Relaxed surfaces of Sr3Zn4Cu4 (Immm)

Miller indices refer to the conventional cell with roughly a = 15.0 Å, b = 7.1 Å, c = 4.4 Å. A slab's termination, or an adsorbate's site, needn't be the most stable one. Unless it was free, the lattice is the bulk crystal's, which may come from another functional.

A (100) slab (8 Cu, 6 Sr and 8 Zn atoms), relaxed in r2SCAN:
22
Lattice="4.3622 0 0 0 7.1405 0 0 0 28.7667" pbc="T T F"
Cu 0 3.57 8.055
Sr 0 0 8.493
Zn 2.181 2.364 8.607
Zn 2.181 4.777 8.607
Cu 2.181 1.2 10.765
Cu 2.181 5.94 10.765
Sr 0 3.57 10.995
Sr 0 0 12.605
Zn 2.181 2.243 13.303
Zn 2.181 4.898 13.303
Cu 0 3.57 13.996
Cu 2.181 0 14.77
Zn 0 1.327 15.464
Zn 0 5.813 15.464
Sr 2.181 3.57 16.162
Sr 2.181 0 17.771
Cu 0 2.37 18.001
Cu 0 4.77 18.001
Zn 0 1.207 20.159
Zn 0 5.934 20.159
Sr 2.181 3.57 20.274
Cu 2.181 0 20.712

A (110) slab (8 Cu, 6 Sr and 8 Zn atoms), relaxed in r2SCAN with the first 8 atoms held:
22
Lattice="4.3622 0 0 2.1811 8.0276 0 0 0 26.4776" pbc="T T F"
Cu 2.181 3.674 11.415
Cu 4.362 7.477 12.13
Zn 4.362 4.861 12.281
Sr 4.362 1.725 12.382
Sr 2.181 6.302 14.095
Zn 2.181 3.167 14.197
Cu 2.181 0.551 14.348
Cu 4.362 4.354 15.063
Sr 2.181 3.205 7.506
Cu 4.362 5.452 8.146
Zn 4.362 7.931 8.107
Cu 4.362 1.276 8.81
Zn 4.362 3.646 9.876
Sr 2.181 6.426 10.04
Zn 2.181 1.392 10.141
Zn 4.362 6.635 16.336
Sr 4.362 1.602 16.438
Zn 2.181 4.382 16.602
Cu 2.181 6.751 17.668
Cu 2.181 2.576 18.332
Zn 2.181 0.096 18.371
Sr 4.362 4.823 18.972

A (411) slab (16 Cu, 12 Sr and 16 Zn atoms), relaxed in r2SCAN with the first 20 atoms held:
44
Lattice="8.3676 0 0 0.3644 10.3501 0 0 0 24.9838" pbc="T T F"
Cu 0.08 1.803 10.751
Cu 7.595 6.162 10.835
Sr 0.364 9.012 11.106
Sr 5.321 1.339 11.199
Zn 5.345 4.841 11.168
Zn 5.661 8.187 11.23
Sr 2.274 4.016 11.291
Cu 2.194 0.874 11.647
Cu 3.411 6.866 11.563
Zn 7.57 3.863 12.112
Zn 1.162 6.487 12.872
Cu 6.538 9.476 13.336
Cu 5.321 3.484 13.42
Sr 6.458 6.334 13.692
Zn 3.071 2.163 13.754
Zn 3.387 5.509 13.816
Sr 3.411 9.011 13.785
Sr 8.368 1.338 13.877
Cu 1.137 4.188 14.149
Cu 8.652 8.547 14.233
Zn 5.531 1.512 8.106
Sr 2.354 1.214 8.27
Cu 2.348 4.479 8.409
Sr 4.386 6.76 8.478
Cu 1.462 8.751 8.519
Zn 7.633 0.219 8.603
Sr 7.552 4.034 8.676
Zn 7.467 7.746 8.701
Cu 4.47 3.559 9.033
Cu 5.715 9.534 9.014
Zn 1.38 6.486 9.541
Zn 3.443 9.181 10.27
Zn 5.289 1.169 14.714
Zn 7.352 3.864 15.443
Cu 3.017 0.816 15.97
Cu 4.262 6.791 15.951
Zn 1.265 2.604 16.283
Sr 1.18 6.316 16.308
Zn 1.099 10.131 16.38
Cu 7.27 1.599 16.465
Sr 4.346 3.59 16.506
Cu 6.384 5.871 16.575
Sr 6.378 9.136 16.713
Zn 3.201 8.838 16.878

A (310) slab (24 Cu, 18 Sr and 24 Zn atoms), relaxed in r2SCAN with the first 28 atoms held:
66
Lattice="4.3622 0 0 0 25.8005 0 0 0 27.3393" pbc="T T F"
Sr 2.181 5.898 11.289
Sr 0 18.798 11.289
Sr 2.181 9.936 11.68
Sr 0 22.836 11.68
Sr 0 1.074 12.07
Sr 2.181 13.974 12.07
Zn 2.181 3.225 12.932
Zn 0 16.126 12.932
Zn 0 7.51 12.955
Cu 0 11.872 12.979
Zn 2.181 20.41 12.955
Cu 2.181 24.772 12.979
Cu 0 4.686 13.095
Cu 2.181 17.586 13.095
Cu 2.181 8.215 14.244
Cu 0 21.115 14.244
Cu 2.181 1.028 14.36
Zn 2.181 5.39 14.385
Zn 0 9.675 14.408
Cu 0 13.928 14.36
Zn 0 18.29 14.385
Zn 2.181 22.575 14.408
Sr 2.181 11.827 15.269
Sr 0 24.727 15.269
Sr 0 2.964 15.66
Sr 2.181 15.865 15.66
Sr 0 7.002 16.05
Sr 2.181 19.902 16.05
Sr 2.181 3.907 7.816
Sr 2.181 8.337 8.037
Sr 0 21.283 8.109
Zn 0 1.506 9.046
Cu 0 6.004 9.038
Cu 2.181 11.782 9.207
Zn 2.181 14.325 9.158
Cu 2.181 18.949 9.17
Cu 0 24.754 9.184
Zn 0 10.48 9.312
Zn 2.181 23.457 9.356
Zn 2.181 0.172 9.466
Zn 0 12.963 9.621
Cu 0 15.403 10.206
Zn 0 3.795 10.323
Cu 0 8.091 10.279
Zn 2.181 16.673 10.265
Cu 2.181 21.055 10.295
Cu 2.181 2.499 10.373
Zn 2.181 9.105 17.016
Cu 0 10.401 16.966
Cu 0 17.645 17.044
Cu 2.181 4.809 17.06
Zn 0 22.028 17.074
Cu 2.181 23.297 17.134
Zn 2.181 25.738 17.719
Zn 0 12.729 17.873
Zn 2.181 2.421 18.028
Zn 0 15.244 17.983
Cu 0 1.118 18.132
Cu 2.181 13.947 18.155
Cu 0 19.752 18.169
Zn 0 24.375 18.182
Cu 2.181 6.896 18.301
Zn 2.181 11.394 18.293
Sr 2.181 17.418 19.23
Sr 0 4.563 19.302
Sr 0 8.993 19.523

A (510) slab (16 Cu, 12 Sr and 16 Zn atoms), relaxed in r2SCAN with the first 18 atoms held:
44
Lattice="4.3622 0 0 2.1811 19.2449 0 0 0 25.2408" pbc="T T F"
Sr 4.362 7.343 10.834
Cu 4.362 11.089 11.09
Zn 2.181 9.627 11.231
Sr 4.362 3.312 11.287
Zn 4.362 16.242 11.342
Cu 2.181 14.779 11.484
Sr 2.181 18.525 11.739
Cu 2.181 5.475 12.158
Zn 2.181 12.045 12.205
Zn 2.181 1.202 13.035
Cu 2.181 7.772 13.083
Sr 4.362 13.967 13.501
Cu 4.362 17.713 13.757
Zn 2.181 16.25 13.899
Zn 2.181 3.62 14.009
Sr 4.362 9.935 13.954
Cu 4.362 2.158 14.151
Sr 4.362 5.904 14.407
Zn 4.362 7.247 7.916
Sr 4.362 1.165 8.06
Cu 4.362 13.961 8.081
Cu 4.362 4.741 8.481
Zn 2.181 5.969 8.519
Sr 2.181 16.067 8.72
Cu 2.181 8.447 8.778
Sr 2.181 11.893 8.837
Zn 2.181 3.501 8.892
Zn 4.362 9.639 9.016
Cu 4.362 18.24 9.605
Cu 2.181 1.308 10.293
Zn 4.362 13.696 10.494
Zn 2.181 18.796 14.747
Cu 2.181 11.939 14.948
Cu 2.181 14.252 15.635
Zn 4.362 3.608 16.225
Zn 2.181 9.746 16.348
Sr 2.181 1.354 16.404
Cu 2.181 4.8 16.463
Sr 4.362 16.425 16.521
Zn 2.181 7.278 16.722
Cu 4.362 8.506 16.76
Sr 4.362 12.082 17.181
Cu 2.181 18.531 17.159
Zn 4.362 6 17.325
